Relaxed structures: MgIn2Se2Te2

In MgIn2Se2Te2, a fraction x of the Se atoms was replaced by S. Every composition used one cell of 7 atoms with 2 of these sites, and the atoms and the lattice relaxed.

MgIn2Se2Te2 (C2), relaxed in r2SCAN (our DFT code):
{"group": "C2", "cell": {"a": 8.589, "b": 12.004, "c": 6.113, "beta": 133.6}, "sites": [["In", "2a", 0, 0.5085, 0], ["In", "2b", 0, 0.2675, 0.5], ["Mg", "2a", 0, 0.999, 0], ["Se", "4c", 0.2479, 0.8795, 0.9903], ["Te", "4c", 0.2274, 0.6461, 0.508]]}

MgIn2Se2Te2 (C2), relaxed in AM05 (VASP):
{"group": "C2", "cell": {"a": 8.538, "b": 11.972, "c": 6.082, "beta": 133.45}, "sites": [["In", "2a", 0, 0.5088, 0], ["In", "2b", 0, 0.2672, 0.5], ["Mg", "2a", 0, 0.9995, 0], ["Se", "4c", 0.2471, 0.878, 0.9871], ["Te", "4c", 0.2237, 0.6473, 0.507]]}

MgIn2SeSTe2 (P1), relaxed in r2SCAN (our DFT code):
7
Lattice="4.2557 -5.9186 0.0123 4.2493 5.9142 0.0559 -4.1801 0.0181 4.3862" pbc="T T T"
S 2.156 -1.361 0.065
Se 6.347 -1.449 0.067
In 2.16 -2.726 2.169
Te 0.265 1.732 2.163
Te 4.047 1.731 2.287
Mg -4.124 -0.042 4.38
In 0.035 0.107 4.418

MgIn2SeSTe2 (P1), relaxed in AM05 (VASP):
7
Lattice="4.2323 -5.9099 0.0077 4.2207 5.9018 0.0714 -4.1487 0.0274 4.3704" pbc="T T T"
Se 6.3 -1.472 0.087
S 2.149 -1.368 0.059
In 2.151 -2.722 2.164
Te 0.293 1.748 2.158
Te 3.999 1.74 2.282
Mg -4.096 -0.028 4.366
In 0.044 0.119 4.406

MgIn2S2Te2 (C2), relaxed in r2SCAN (our DFT code):
{"group": "C2", "cell": {"a": 8.425, "b": 11.644, "c": 6.003, "beta": 132.72}, "sites": [["In", "2a", 0, 0.5069, 0], ["In", "2b", 0, 0.2706, 0.5], ["Mg", "2a", 0, 0.9902, 0], ["S", "4c", 0.2377, 0.3835, 0.9842], ["Te", "4c", 0.2277, 0.6457, 0.5138]]}
